Relaxed structures: R-3 Mo3Te4(10-11) on Fm-3m HfN(100)

1 cell of Mo3Te4(10-11) on 5 of HfN(100), with [01-1-1] along [01-3]; the film is strained by +2.6% and −1.8% in the plane and +0.1% along its normal. The learned potential PET-MAD placed the film on the substrate, for up to three pairs of terminations. DFT then relaxed up to 6 Å on each side of the interface, with the rest of the substrate held and the rest of the film rigid, and the same atoms of each slab alone.

The interface (30 Hf, 12 Mo, 30 N and 16 Te atoms), relaxed in r2SCAN+rVV10:
88
Lattice="3.192 6.3839 0 -6.3839 3.192 0 0 0 40.32" pbc="T T F"
N -6.377 3.192 7.178
N -3.185 3.192 7.178
N 0.007 3.192 7.178
N -3.185 6.384 7.178
N 0.007 6.384 7.178
Hf -1.591 1.596 7.379
Hf -4.783 4.788 7.379
Hf -1.591 4.788 7.379
Hf 1.601 4.788 7.379
Hf -1.591 7.98 7.379
N -1.592 1.595 9.517
Hf -6.382 3.191 9.538
Hf -3.19 3.191 9.538
Hf 0.002 3.191 9.538
N -4.784 4.787 9.517
N -1.592 4.787 9.517
N 1.6 4.787 9.517
Hf -3.19 6.383 9.538
Hf 0.002 6.383 9.538
N -1.592 7.979 9.517
N 0 0 11.79
Hf -1.596 1.596 11.79
N -3.192 3.192 11.79
N 0 3.192 11.79
Hf -4.788 4.788 11.79
Hf -1.596 4.788 11.79
Hf 1.596 4.788 11.79
N -3.192 6.384 11.79
N 0 6.384 11.79
Hf -1.596 7.98 11.79
N -1.602 1.598 14.003
N -4.783 4.792 13.996
N -1.602 4.786 13.996
N 1.594 4.787 14.007
N -1.597 7.982 13.999
Hf -0.006 0.005 14.082
Hf -3.198 3.194 14.082
Hf 0.001 3.187 14.071
Hf -3.193 6.393 14.073
Hf 0.004 6.377 14.082
Hf -1.592 1.591 16.288
Hf -4.81 4.79 16.267
Hf -1.585 4.793 16.267
Hf 1.592 4.793 16.278
N -3.196 6.382 16.332
Hf -1.6 7.986 16.275
N -3.191 3.194 16.403
N -0.005 3.197 16.376
N 0 6.392 16.415
N 3.185 6.381 16.404
N -1.559 4.792 18.437
N -1.618 1.582 18.516
N -4.832 4.782 18.457
Hf -3.201 6.423 18.517
N -1.585 7.982 18.53
Hf -6.373 3.193 18.645
Hf -3.198 3.227 18.563
Hf -0.007 3.197 18.619
N 1.582 4.804 18.604
Hf -0.003 6.392 18.615
Te -3.133 5.353 21.058
Te -0.707 2.999 21.413
Mo 1.63 4.458 21.538
Te -2.451 9.202 21.652
Te 0.182 6.727 22.255
Mo -4.966 5.39 22.979
Mo -2.673 6.869 23.174
Mo -0.012 4.31 23.713
Mo 2.228 5.763 23.902
Te -2.858 4.402 24.476
Te -0.242 1.926 25.163
Mo -4.323 6.647 25.253
Te -2.036 8.117 25.491
Te 0.488 5.605 26.114
Te -3.694 5.624 27.798
Te -1.212 3.09 28.446
Mo 1.089 4.556 28.683
Te -3.008 9.253 28.784
Te -0.28 6.806 29.637
Mo 0.914 2.196 29.921
Mo -3.129 6.853 30.175
Mo -0.502 4.279 30.795
Mo 1.798 5.702 31.087
Te -3.351 4.301 31.392
Mo 1.659 3.348 32.232
Te -0.659 1.852 32.266
Te -2.438 7.972 32.574
Te 0.106 5.355 33.234

The strained slab of R-3 Mo3Te4(10-11) alone (12 Mo and 16 Te atoms), relaxed in r2SCAN+rVV10:
28
Lattice="3.192 6.3839 0 -6.3839 3.192 0 0 0 25.6" pbc="T T F"
Te -3.376 5.854 6.522
Te -0.776 3.345 7.171
Te -5.787 3.028 7.522
Mo 1.512 4.73 7.5
Te 0.111 6.946 8.306
Mo -5.064 5.556 8.691
Mo -2.756 6.985 8.934
Mo -0.116 4.438 9.583
Mo 2.19 5.898 9.822
Te -2.965 4.5 10.114
Te -0.285 2.046 10.954
Mo -4.373 6.73 11.063
Te -2.069 8.191 11.287
Te 0.438 5.676 11.949
Te -3.744 5.695 13.633
Te -1.262 3.161 14.281
Mo 1.039 4.627 14.517
Te -3.058 9.324 14.619
Te -0.33 6.877 15.472
Mo 0.864 2.267 15.756
Mo -3.179 6.924 16.01
Mo -0.552 4.35 16.63
Mo 1.748 5.774 16.921
Te -3.401 4.372 17.226
Te -0.709 1.923 18.1
Mo 1.61 3.419 18.067
Te -2.488 8.043 18.408
Te 0.056 5.426 19.069
